Relaxed structures: MnGeO3

In MnGeO3, every O atom was replaced by S or Se. Each began in the structure of MnGeO3, and the atoms and the lattice relaxed within its symmetry.

MnGeO3 (Cmcm), spin-polarized, not the ground state, relaxed in PBEsol (VASP):
{"group": "Cmcm", "cell": {"a": 2.856, "b": 9.622, "c": 7.024}, "sites": [["Ge", "4a", 0, 0, 0], ["Mn", "4c", 0, 0.2592, 0.75], ["O", "4c", 0, 0.0773, 0.25], ["O", "8f", 0, 0.3711, 0.0549]]}
